Relaxed structures: amorphous SiO2/HfO2 with an oxide layer of 75% V and 25% Ra

Each slab has the added oxide between SiO2 below and HfO2 above. Learned potentials melted, quenched and relaxed it. DFT then relaxed only its middle, for up to 12 steps.

A slab (Hf24O113Ra2Si24V6), relaxed in r2SCAN:
169
Lattice="10.5 0 0 0 10.5 0 0 0 30" pbc="T T F"
O 2.867 2.865 5.341
O 5.545 3.432 5.307
O 0.218 3.483 5.302
O 0.972 0.906 5.439
O 7.656 1.917 5.376
O 0.403 8.743 5.496
O 8.999 10.304 5.496
O 10.279 6.094 5.613
O 8.203 4.44 5.712
Si 1.363 2.436 5.829
Si 7.058 3.302 5.924
O 2.228 7.192 6.025
Si 0.024 10.211 6.017
Si 9.795 4.607 6.063
Si 7.805 0.562 6.241
Si 4.264 2.882 6.187
Si 0.621 7.326 6.236
O 6.435 10.212 6.237
O 4.045 9.175 6.486
O 4.459 1.349 6.715
Si 3.308 7.849 7.034
Si 5.028 10.358 7.019
O 4.31 6.599 7.324
O 4.238 3.925 7.444
O 1.403 2.57 7.451
O 6.815 3.069 7.495
O 10.083 4.404 7.674
O 0.079 10.281 7.655
O 8.265 0.832 7.786
O 0.199 7.421 7.821
O 2.075 5.135 7.856
Si 3.682 5.298 8.078
Si 1.043 3.939 8.251
O 2.537 8.238 8.423
O 5.268 10.115 8.598
Si 9.358 0.05 8.707
Si 7.113 3.153 9.081
Si 1.151 7.741 9.107
O 8.574 9.277 9.347
O 8.44 3.901 9.598
O 3.875 5.471 9.665
O 1.169 3.783 9.842
O 9.847 0.999 9.938
O 6.847 1.788 9.909
O 5.905 3.982 9.896
O 1.164 6.431 10.046
O 0.948 8.947 10.168
Si 4.88 9.943 10.172
O 3.641 9.013 10.641
O 4.513 0.962 10.69
Si 4.975 5.036 10.733
Si 7.835 9.146 10.808
O 6.237 9.393 10.823
Si 1.051 5.066 10.867
V 5.581 2.232 11.171
Si 8.774 4.05 11.212
O 7.984 7.587 11.233
Si 2.138 9.313 11.258
O 5.614 6.32 11.416
O 2.152 0.401 11.481
Si 9.422 1.091 11.534
O 10.105 4.884 11.514
O 8.751 2.554 11.781
O 4.41 3.85 11.771
O 8.486 10.278 11.775
O 7.63 4.959 11.871
O 2.168 5.019 12.016
Si 7.125 6.497 12.079
O 0.078 1.102 12.642
O 6.18 1.83 12.554
O 1.776 8.538 12.625
Si 3.069 3.957 12.827
Si 1.675 1.071 12.884
O 2.394 2.525 12.902
O 7.158 6.882 13.616
O 2.135 0.171 14.132
O 3.552 4.537 14.214
V 1.427 8.96 14.396
O 6.697 4.285 14.608
O 10.214 8.936 14.648
O 9.353 4.945 14.793
V 7.648 5.596 14.842
O 0.225 2.583 15.093
O 2.08 7.707 15.179
V 10.293 3.908 15.871
V 3.155 4.668 15.978
O 1.379 4.803 16.278
O 7.343 6.082 16.346
O 1.265 9.746 16.43
V 10.212 9.135 16.502
O 3.614 6.086 16.644
O 3.833 3.462 16.854
O 10.214 7.449 16.977
Ra 6.588 3.481 17.185
O 9.168 10.205 17.203
O 9.442 3.552 17.281
Hf 1.466 6.548 17.611
Ra 3.642 10.462 18.051
O 2.473 7.941 18.507
O 7.874 1.725 19.017
O 2.501 2.111 18.985
O 5.219 2.08 19.011
O 2.652 5.253 18.98
O 0.221 5.759 18.957
O 5.251 5.188 19.149
O 5.145 8.471 19.104
O 7.911 8.705 19.135
O 8.126 5.184 19.174
O 10.434 8.774 19.2
O 10.37 1.662 19.283
Hf 9.109 3.319 19.484
Hf 3.808 3.505 19.525
Hf 4.035 6.885 19.514
Hf 9.059 7.06 19.524
Hf 9.097 10.464 19.454
O 2.348 10.376 20.427
Hf 1.377 1.673 20.603
Hf 6.399 1.669 20.632
Hf 6.441 8.784 20.637
Hf 6.613 5.189 20.716
Hf 1.317 5.29 20.722
Hf 1.277 8.756 20.7
O 7.668 0.003 20.866
O 7.642 3.395 20.898
O 2.468 7.022 20.91
O 7.633 6.977 20.937
O 2.426 3.568 21.021
O 10.38 3.669 21.01
O 10.344 6.962 21.147
O 5.201 10.495 21.116
O 5.113 3.491 21.16
O 5.153 6.92 21.178
O 10.383 10.436 21.157
O 1.038 1.743 22.795
O 6.287 1.742 22.793
O 1.04 5.243 22.796
O 6.29 5.244 22.796
O 1.039 8.742 22.795
O 6.29 8.742 22.796
O 3.761 1.741 22.99
O 9.011 1.74 22.989
O 3.76 5.239 22.99
O 9.012 5.239 22.991
O 3.761 8.738 22.991
O 9.011 8.739 22.991
Hf 4.875 3.489 23.278
Hf 10.126 3.489 23.279
Hf 4.876 6.989 23.28
Hf 10.125 6.99 23.279
Hf 4.874 10.49 23.278
Hf 10.125 10.49 23.277
Hf 2.289 1.738 24.379
Hf 7.538 1.738 24.379
Hf 2.289 5.238 24.381
Hf 7.54 5.238 24.38
Hf 2.289 8.736 24.38
Hf 7.539 8.738 24.379
O 0.993 3.492 24.753
O 3.435 3.488 24.804
O 6.244 3.492 24.751
O 8.685 3.488 24.803
O 0.993 6.993 24.755
O 3.434 6.986 24.803
O 6.242 6.992 24.754
O 8.684 6.987 24.802
O 0.993 10.492 24.752
O 3.434 10.488 24.801
O 6.242 10.493 24.751
O 8.684 10.488 24.801

A slab (Hf24O113Ra2Si24V6), relaxed in r2SCAN:
169
Lattice="10.5 0 0 0 10.5 0 0 0 30" pbc="T T F"
O 1.528 5.65 5.247
O 10.086 7.745 5.346
O 2.357 2.89 5.449
O 7.409 8.107 5.435
O 4.692 8.739 5.388
O 2.846 0.21 5.496
O 0.362 1.265 5.522
O 3.949 4.829 5.872
Si 0.961 7.053 5.928
O 2.122 8.178 5.867
O 8.904 10.155 5.916
Si 1.901 1.433 6.01
Si 2.369 4.428 6.002
O 8.444 2.309 6.148
Si 8.849 8.543 6.068
Si 3.306 9.261 6.094
O 6.804 4.389 6.161
Si 5.981 8.136 6.198
Si 9.491 1.085 6.368
Si 5.364 5.053 6.642
O 5.612 6.641 6.682
Si 8.04 3.655 6.971
O 9.398 4.539 7.223
O 0.579 6.617 7.446
O 1.598 4.3 7.458
O 6.166 9.104 7.506
O 1.927 1.31 7.643
O 8.875 8.168 7.642
O 3.611 9.394 7.694
O 9.86 1.13 7.955
Si 0.256 5.11 7.961
O 5.057 4.369 8.073
O 7.438 3.297 8.448
Si 4.966 9.235 8.585
Si 0.757 1.27 8.76
Si 6.092 3.829 9.206
Si 8.836 8.2 9.239
O 4.818 7.866 9.485
O 0.099 5.171 9.55
O 5.157 10.471 9.585
O 0.922 2.586 9.699
O 0.897 0.067 9.816
O 7.972 6.978 9.833
O 10.34 8.108 9.794
O 8.134 9.543 9.814
O 5.372 2.726 10.122
O 6.437 5.009 10.234
O 2.385 7.828 10.41
Si 3.928 7.81 10.847
Si 7.516 5.927 10.967
Si 0.89 7.941 10.999
Si 1.513 2.824 11.205
O 3.046 3.319 11.233
Si 10.379 5.215 11.156
Si 5.163 10.463 11.212
Si 0.487 0.202 11.394
Si 8.139 10.031 11.358
Si 4.525 2.712 11.51
O 8.806 5.103 11.474
O 9.398 0.535 11.555
O 6.695 0.149 11.709
O 4.414 9.112 11.692
O 4.291 1.144 11.838
O 4.157 6.538 11.839
O 0.501 6.578 11.774
O 0.618 3.981 11.87
O 1.315 1.434 12.027
O 0.85 9.242 11.983
O 6.822 6.528 12.309
O 8.389 8.755 12.341
O 5.311 3.387 12.736
V 5.301 6.542 13.203
O 5.164 7.902 14.049
Si 8.598 8.782 13.95
O 10.128 8.223 14.201
O 5.075 5.292 14.376
O 8.329 10.349 14.385
O 6.013 1.655 14.587
V 5.054 3.451 14.585
O 3.412 3.154 14.768
O 7.673 7.853 14.854
O 1.756 1.06 15.081
V 7.205 0.769 15.415
O 1.84 7.227 15.804
V 0.189 7.636 15.753
V 1.97 2.462 15.858
O 5.735 3.587 16.129
Ra 3.457 9.987 16.339
O 6.364 10.036 16.284
O 8.159 1.785 16.37
O 0.39 2.973 16.351
O 9.781 6.383 16.42
Hf 6.519 7.881 16.46
O 4.555 7.638 16.723
O 10.403 9.008 16.728
O 6.904 5.917 16.917
O 3.517 4.616 17.209
O 2.765 2.037 17.272
Hf 2.999 6.549 17.513
Hf 9.575 2.389 17.827
Hf 5.507 4.682 17.934
Hf 8.597 6.179 18.119
O 7.751 8.095 18.072
O 1.862 8.174 18.316
O 9.22 4.243 18.442
O 9.279 0.413 18.566
O 1.599 5.425 18.664
Hf 10.274 9.128 18.738
O 4.516 6.136 18.867
O 0.866 2.559 19.014
Hf 2.63 3.638 19.023
O 4.752 3.162 19.097
O 1.353 10.329 19.105
O 7.72 2.327 19.174
O 4.182 9.224 19.177
O 7.161 5.376 19.431
O 9.975 7.205 19.385
V 2.658 9.019 19.774
Hf 8.272 0.772 20.398
Hf 8.228 3.881 20.375
Hf 1.019 6.058 20.5
Ra 5.866 7.548 20.493
Hf 1.093 1.236 20.581
O 2.934 2.163 20.558
O 2.462 7.596 20.717
O 6.25 0.439 20.808
Hf 5.002 2.118 20.852
O 9.596 2.185 20.89
O 2.477 4.709 20.908
O 9.801 9.963 20.897
O 9.852 4.949 21.047
O 2.576 10.205 21.116
O 6.332 3.556 21.213
O 1.018 0.908 22.669
O 4.519 0.906 22.671
O 8.021 0.909 22.67
O 1.021 6.156 22.669
O 4.52 6.157 22.666
O 8.019 6.159 22.668
O 1.024 3.63 22.865
O 4.522 3.63 22.866
O 8.022 3.631 22.864
O 1.026 8.881 22.866
O 4.522 8.88 22.866
O 8.022 8.882 22.865
Hf 2.772 4.745 23.153
Hf 6.272 4.745 23.152
Hf 9.773 4.745 23.151
Hf 2.774 9.995 23.156
Hf 6.272 9.995 23.155
Hf 9.774 9.995 23.153
Hf 1.022 2.158 24.254
Hf 4.522 2.16 24.255
Hf 8.023 2.16 24.254
Hf 1.023 7.408 24.253
Hf 4.522 7.407 24.253
Hf 8.021 7.409 24.253
O 2.77 0.867 24.625
O 6.272 0.867 24.625
O 9.772 0.863 24.626
O 2.774 6.116 24.622
O 6.27 6.115 24.623
O 9.771 6.113 24.623
O 2.772 3.308 24.683
O 6.273 3.307 24.68
O 9.772 3.304 24.676
O 2.773 8.557 24.685
O 6.272 8.556 24.681
O 9.773 8.553 24.676

A slab (Hf24O113Ra2Si24V6), relaxed in r2SCAN:
169
Lattice="10.5 0 0 0 10.5 0 0 0 30" pbc="T T F"
O 2.196 9.582 5.201
O 3.457 1.497 5.34
O 4.907 9.695 5.359
O 2.229 6.995 5.486
O 3.56 4.339 5.583
O 10.252 8.343 5.716
Si 3.481 10.419 5.771
Si 1.383 8.343 5.92
O 7.583 8.795 5.971
Si 2.72 5.62 6.25
Si 3.714 2.834 6.27
Si 6.082 9.27 6.436
O 10.402 2.577 6.481
O 9.355 0.16 6.556
O 1.267 4.969 6.57
Si 9.071 9.065 6.627
O 5.261 2.635 6.79
Si 0.986 3.529 7.245
O 6.335 0.138 7.251
Si 9.438 1.567 7.337
O 5.471 8.047 7.3
O 2.467 2.821 7.367
O 3.37 10.364 7.412
O 7.912 2.169 7.49
O 3.667 6.087 7.496
O 1.453 8.596 7.526
Si 6.341 1.71 7.606
O 9.073 8.654 8.216
Si 4.519 7.212 8.309
Si 2.511 9.425 8.429
O 0.241 3.894 8.618
O 10.253 1.353 8.731
O 9.43 6.233 8.956
O 3.45 8.221 9.02
O 5.852 1.816 9.124
O 5.47 6.541 9.435
Si 9.135 7.707 9.526
O 1.729 10.28 9.548
Si 10.48 5.152 9.592
O 1.377 5.961 9.922
Si 0.555 0.827 10.025
O 7.697 7.76 10.325
O 10.397 8.014 10.536
Si 6.084 2.195 10.635
Si 6.283 7.07 10.741
O 1.281 2.046 10.813
O 7.665 2.265 11.008
O 5.437 3.647 10.971
O 9.867 4.761 11.023
O 9.992 0.182 11.079
Si 1.155 7.087 11.083
O 2.503 7.905 11.415
O 5.256 8.089 11.497
O 5.372 1.093 11.568
O 6.603 5.844 11.772
Si 3.824 8.376 12.201
Si 5.933 4.459 12.273
Si 1.532 2.285 12.415
O 0.719 6.378 12.475
O 3.636 9.938 12.498
Si 8.133 2.501 12.554
Si 10.343 4.698 12.62
Si 9.862 0.237 12.712
Si 4.28 0.886 12.725
O 3.11 1.984 12.707
O 1.289 3.848 12.803
O 9.465 3.261 12.862
O 8.443 1.001 13.166
O 0.656 1.127 13.193
O 6.906 3.463 13.162
O 4.652 4.779 13.22
O 9.76 9.266 13.348
O 3.858 7.666 13.675
O 9.504 5.502 13.815
O 5.096 0.975 14.158
Hf 10.042 7.446 14.165
V 4.157 4.593 14.888
V 2.9 7.374 15.108
O 1.308 7.893 15.068
O 3.62 2.989 15.225
O 2.811 5.633 15.261
O 8.829 7.496 15.593
V 4.431 1.5 15.719
O 5.408 4.968 15.82
O 3.374 0.268 16.17
Ra 8.176 4.852 16.18
Ra 8.152 10.078 16.292
O 3.687 7.976 16.408
O 0.409 10.386 16.366
O 0.424 4.623 16.475
O 5.61 1.884 16.819
O 5.586 9.587 16.922
O 9.531 2.394 17.181
O 2.056 2.418 17.293
V 0.55 3.217 17.297
V 4.117 9.645 17.57
V 0.668 9.935 17.898
O 2.14 9.027 18.148
O 9.87 8.906 18.249
O 4.116 0.541 18.647
O 7.583 0.755 18.796
O 0.563 0.872 18.947
O 7.593 5.987 18.976
O 4.368 8.528 18.996
O 7.408 8.501 19.009
O 7.538 3.26 19.074
O 0.553 3.512 19.092
O 4.162 6.042 19.081
O 4.127 3.12 19.167
O 0.611 6.524 19.205
Hf 5.911 1.975 19.284
Hf 9.222 1.925 19.44
Hf 2.356 2.052 19.429
Hf 2.504 7.237 19.444
Hf 5.919 7.154 19.541
Hf 9.175 7.321 19.457
Hf 4.126 4.576 20.634
Hf 7.617 4.577 20.64
Hf 7.607 9.885 20.581
O 5.805 0.517 20.662
Hf 0.58 4.83 20.718
Hf 4.069 9.872 20.708
O 2.675 0.697 20.757
O 9.069 0.649 20.855
O 5.886 5.709 20.928
O 2.398 5.752 20.855
O 9.299 5.779 20.854
O 5.876 3.189 21.026
O 2.276 3.306 21.026
O 9.348 3.286 21.022
O 2.628 8.385 20.997
O 9.069 8.406 21.037
O 5.831 8.435 21.099
O 0.588 9.631 22.735
O 4.084 9.63 22.734
O 7.587 9.631 22.737
O 0.588 4.383 22.753
O 4.087 4.382 22.754
O 7.59 4.384 22.753
O 0.589 1.86 22.944
O 4.092 1.857 22.943
O 7.591 1.859 22.945
O 0.588 7.105 22.936
O 4.089 7.105 22.938
O 7.589 7.105 22.936
Hf 2.341 2.974 23.239
Hf 5.84 2.974 23.24
Hf 9.34 2.975 23.239
Hf 2.339 8.222 23.219
Hf 5.839 8.222 23.219
Hf 9.339 8.221 23.22
Hf 0.59 0.385 24.322
Hf 4.09 0.383 24.322
Hf 7.591 0.385 24.324
Hf 0.589 5.641 24.332
Hf 4.088 5.642 24.333
Hf 7.588 5.641 24.334
O 2.337 4.349 24.708
O 5.839 4.35 24.708
O 9.337 4.349 24.708
O 2.34 9.597 24.688
O 5.838 9.596 24.686
O 9.342 9.594 24.687
O 2.34 1.535 24.759
O 5.842 1.534 24.762
O 9.34 1.534 24.761
O 2.338 6.791 24.753
O 5.839 6.792 24.755
O 9.338 6.791 24.754

A slab (Hf24O113Ra2Si24V6), relaxed in r2SCAN:
169
Lattice="10.5 0 0 0 10.5 0 0 0 30" pbc="T T F"
O 2.8 1.732 5.241
O 3.78 4.45 5.334
O 2.109 9.531 5.473
O 5.702 6.305 5.589
O 2.849 6.98 5.666
Si 3.501 2.99 6.023
Si 4.111 5.93 5.985
O 8.087 7.658 6.059
Si 2.239 0.499 6.171
Si 1.842 8.138 6.315
O 0.204 7.961 6.371
O 4.866 2.257 6.513
O 8.111 5.045 6.462
Si 7.133 6.383 6.461
O 0.777 1.049 6.598
O 9.102 10.183 6.577
Si 9.228 8.556 6.829
O 8.94 2.442 6.886
Si 9.775 1.052 7.186
O 2.535 3.349 7.288
O 3.264 0.193 7.453
Si 8.142 3.76 7.487
O 4.159 5.885 7.609
O 6.579 3.515 7.765
O 2.259 8.384 7.884
Si 5.511 2.351 7.987
O 6.653 6.576 8.003
O 4.837 8.443 8.017
Si 3.508 9.333 8.347
O 8.918 8.432 8.419
Si 5.133 6.892 8.452
O 6.283 1.079 8.633
O 9.939 0.973 8.805
Si 2.794 3.078 8.857
O 8.663 4.085 8.998
O 4.367 2.756 9.056
O 1.851 1.9 9.391
O 1.21 9.804 9.586
O 2.39 4.478 9.664
Si 0.72 0.837 9.819
Si 8.557 8.743 9.942
O 3.753 9.622 9.929
O 4.837 6.548 10.017
Si 6.856 0.838 10.127
O 1.707 7.181 10.135
O 7.992 10.227 10.112
O 6.405 4.53 10.208
Si 7.793 3.744 10.33
O 7.562 2.188 10.581
Si 1.697 5.612 10.608
Si 1 8.553 10.621
O 0.118 5.291 10.738
O 7.394 7.864 10.654
O 9.898 8.47 10.777
O 5.651 0.488 11.129
Si 5.448 5.463 11.081
O 0.569 0.937 11.45
Si 4.298 10.152 11.359
O 8.508 4.193 11.682
O 4.451 4.514 11.899
Si 9.659 5.259 12.017
O 3.16 0.578 12.051
O 2.249 5.657 12.127
O 1.553 9.037 12.071
Si 7.44 7.293 12.174
O 6.254 6.222 12.259
O 8.904 6.653 12.353
O 4.697 8.96 12.442
Si 1.615 0.144 12.479
Si 3.289 4.777 13.012
O 10.31 4.754 13.38
O 7.165 8.318 13.428
O 2.812 3.497 13.757
O 1.446 0.292 14.046
V 5.482 9.166 14.04
O 5.593 0.249 14.138
O 3.864 5.846 14.21
O 9.469 8.881 14.771
Hf 9.109 4.486 14.905
O 8.369 6.318 14.928
O 7.356 3.661 14.993
O 4.228 8.727 15.228
Ra 3.383 1.661 15.3
V 8.213 8.002 15.264
O 6.699 8.879 15.726
O 0.347 3.613 15.777
Ra 1.396 8.88 15.847
V 4.006 5.53 15.911
O 4.557 3.935 16.203
O 5.404 6.28 16.697
Hf 6.579 4.003 16.789
O 2.641 5.992 16.751
O 8.781 4.375 17.034
O 8.693 7.687 16.997
Hf 5.245 8.504 17.111
V 10.199 3.398 17.303
O 9.738 1.792 17.375
O 6.382 2.26 17.511
O 1.977 0.529 17.867
O 4.641 10.174 17.876
O 0.537 6.944 18.235
O 10.143 9.503 18.312
V 9.626 7.89 18.434
O 0.735 4.078 18.565
O 3.908 7.581 18.584
O 6.516 7.972 18.55
O 6.88 4.884 18.682
O 7.35 10.458 18.82
Hf 5.638 1.073 18.938
O 3.752 2.022 18.983
O 3.907 4.97 19.012
Hf 9.208 0.69 19.146
Hf 2.197 6.153 19.121
Hf 5.52 6.282 19.26
V 2.197 1.091 19.41
O 0.482 1.47 19.78
O 8.783 2.57 19.841
O 8.765 7.671 19.862
O 5.818 2.55 20.369
Hf 3.965 3.526 20.441
Hf 7.438 3.91 20.431
Hf 7.197 9.005 20.373
Hf 0.343 3.46 20.513
O 2.323 7.503 20.524
Hf 3.834 8.709 20.465
O 2.551 10.326 20.532
O 5.505 10.25 20.709
O 2.233 2.536 20.776
O 1.89 4.965 20.761
O 5.561 7.639 20.803
O 9.18 4.84 20.906
O 5.616 5.031 20.925
O 8.836 10.274 20.878
O 0.332 3.829 22.533
O 3.833 3.828 22.529
O 7.333 3.827 22.532
O 0.331 9.079 22.529
O 3.833 9.077 22.53
O 7.332 9.078 22.531
O 0.332 1.105 22.727
O 3.833 1.104 22.726
O 7.333 1.105 22.728
O 0.334 6.357 22.724
O 3.833 6.355 22.728
O 7.334 6.354 22.727
Hf 2.082 5.243 23.015
Hf 5.583 5.242 23.015
Hf 9.083 5.242 23.015
Hf 2.082 10.492 23.012
Hf 5.583 10.492 23.014
Hf 9.082 10.493 23.014
Hf 0.333 2.578 24.115
Hf 3.833 2.578 24.113
Hf 7.333 2.579 24.115
Hf 0.333 7.827 24.113
Hf 3.833 7.828 24.115
Hf 7.334 7.827 24.114
O 2.082 1.432 24.538
O 5.583 1.432 24.539
O 9.083 1.434 24.54
O 2.086 3.873 24.487
O 5.579 3.873 24.488
O 9.079 3.874 24.489
O 2.082 6.682 24.54
O 5.584 6.682 24.539
O 9.085 6.682 24.54
O 2.081 9.123 24.485
O 5.582 9.122 24.488
O 9.081 9.123 24.487

A slab (Hf24O113Ra2Si24V6), relaxed in r2SCAN:
169
Lattice="10.5 0 0 0 10.5 0 0 0 30" pbc="T T F"
O 2.996 5.014 5.018
O 5.366 3.873 5.419
O 5.246 6.572 5.359
Si 4.455 5.193 5.721
O 0.257 4.085 5.983
O 7.318 8.254 5.954
Si 1.819 4.564 6.086
O 7.016 1.911 6.158
O 10.146 8.079 6.308
Si 5.887 7.631 6.444
O 3.101 0.407 6.539
O 2.465 3.141 6.607
Si 5.922 2.995 6.679
O 1.563 6.036 6.749
O 4.772 8.794 6.697
Si 8.675 8.676 6.791
O 8.685 10.321 6.84
O 2.119 8.527 7.125
Si 8.118 1.306 7.192
Si 0.922 7.451 7.188
Si 3.167 1.871 7.287
O 9.255 2.443 7.303
Si 3.418 9.474 7.272
O 4.739 2.2 7.435
Si 10.026 3.853 7.436
O 4.248 5.209 7.379
O 6.521 4.073 7.77
O 9.201 5.213 7.836
O 6.17 6.789 7.817
O 8.483 7.932 8.217
Si 5.619 5.339 8.289
O 7.323 1.287 8.607
O 0.644 3.569 8.59
O 2.486 1.594 8.743
Si 9.276 6.598 8.735
O 0.328 7.123 8.682
O 3.622 9.763 8.875
Si 1.034 2.125 9.35
O 10.087 1.351 9.373
Si 8.543 1.119 9.796
O 5.398 5.372 9.868
O 1.205 9.87 10.066
O 8.701 6.277 10.198
Si 2.652 9.32 10.153
O 8.398 10.084 10.277
O 2.761 7.641 10.411
O 1.363 2.511 10.901
O 2.446 4.956 11.026
O 8.268 2.072 11.114
O 6.016 10.262 11.339
Si 5.474 5.33 11.472
Si 2.81 6.487 11.499
O 3.417 9.848 11.538
Si 8.142 6.714 11.636
Si 7.525 9.731 11.568
Si 1.61 3.788 11.793
O 7.485 8.162 11.797
O 5.191 3.803 11.906
O 6.945 5.701 12.017
O 4.333 6.325 12.094
O 0.233 4.513 12.29
Si 4.703 10.389 12.252
O 9.414 6.746 12.633
O 4.555 1.425 12.744
Si 8.243 1.7 12.694
O 1.681 6.719 12.74
O 8.125 0.078 12.842
Si 0.234 5.947 13.008
Si 5.419 2.744 13.077
O 2.297 3.306 13.22
O 6.953 2.407 13.368
O 9.522 2.212 13.567
O 4.997 9.502 13.635
O 8.213 4.89 14.383
O 4.765 3.389 14.453
V 3.089 2.986 14.738
O 0.315 5.874 14.658
O 0.72 8.628 14.734
O 3.279 7.597 15.015
V 1.473 7.274 15.125
V 4.732 8.578 15.066
O 3.079 1.39 15.28
V 9.777 2.313 15.32
O 5.936 7.548 15.546
O 0.549 1.379 15.731
V 8.854 5.361 15.743
O 2.443 3.982 15.937
O 8.707 7.094 15.948
O 8.478 1.623 16.116
O 9.786 3.802 16.349
O 4.401 9.525 16.471
O 1.398 7.21 16.8
O 7.57 5.025 16.985
Ra 9.933 9.642 16.96
O 3.695 5.896 17.207
O 7.301 9.321 17.221
Hf 2.861 0.873 17.288
Hf 7.225 7.334 17.343
O 3.896 2.734 17.552
V 3.141 4.399 17.745
Hf 3.272 7.915 17.672
O 2.113 9.563 17.706
O 6.473 1.669 17.771
Hf 8.022 3.009 17.779
O 1.404 1.546 18.434
O 5.411 7.982 18.464
Hf 6.13 10.197 18.574
O 8.696 7.461 18.676
O 4.239 0.537 18.768
O 1.761 4.382 18.816
O 9.104 1.477 18.918
O 9.311 4.172 19.064
O 4.267 4.419 19.178
Hf 5.187 2.503 19.258
O 6.862 3.686 19.397
Hf 0.275 2.826 19.475
O 3.093 7.661 19.548
O 7.269 9.357 20.057
O 6.456 1.138 20.211
Hf 4.944 7.546 20.488
O 6.899 6.44 20.603
Hf 8.48 7.783 20.612
Ra 2.078 10.071 20.631
Hf 8.299 0.725 20.723
Hf 8.154 4.581 20.719
Hf 2.996 4.221 20.807
O 1.456 2.924 20.983
O 4.258 2.713 21.104
O 9.577 9.579 21.141
O 9.223 2.608 21.186
O 9.476 6.034 21.185
O 4.569 9.303 21.208
O 4.121 5.912 21.3
O 2.992 0.795 22.87
O 8.243 0.795 22.859
O 2.993 4.274 22.868
O 8.244 4.272 22.86
O 3.006 7.783 22.865
O 8.257 7.783 22.855
O 0.273 0.786 23.066
O 5.521 0.785 23.065
O 0.273 4.279 23.066
O 5.522 4.279 23.065
O 0.284 7.782 23.056
O 5.532 7.783 23.053
Hf 9.657 2.531 23.349
Hf 4.417 6.031 23.347
Hf 9.669 6.03 23.343
Hf 4.417 9.533 23.349
Hf 9.669 9.532 23.341
Hf 4.405 2.533 23.356
Hf 7 0.784 24.448
Hf 7 4.279 24.449
Hf 1.755 7.781 24.449
Hf 7.006 7.782 24.441
Hf 1.747 0.783 24.457
Hf 1.748 4.278 24.456
O 3.043 2.534 24.837
O 8.293 2.533 24.828
O 3.051 6.031 24.82
O 8.301 6.031 24.811
O 3.051 9.534 24.821
O 8.302 9.535 24.81
O 0.599 2.531 24.879
O 5.852 2.533 24.878
O 0.61 6.035 24.873
O 5.861 6.036 24.869
O 0.609 9.529 24.872
O 5.862 9.53 24.871
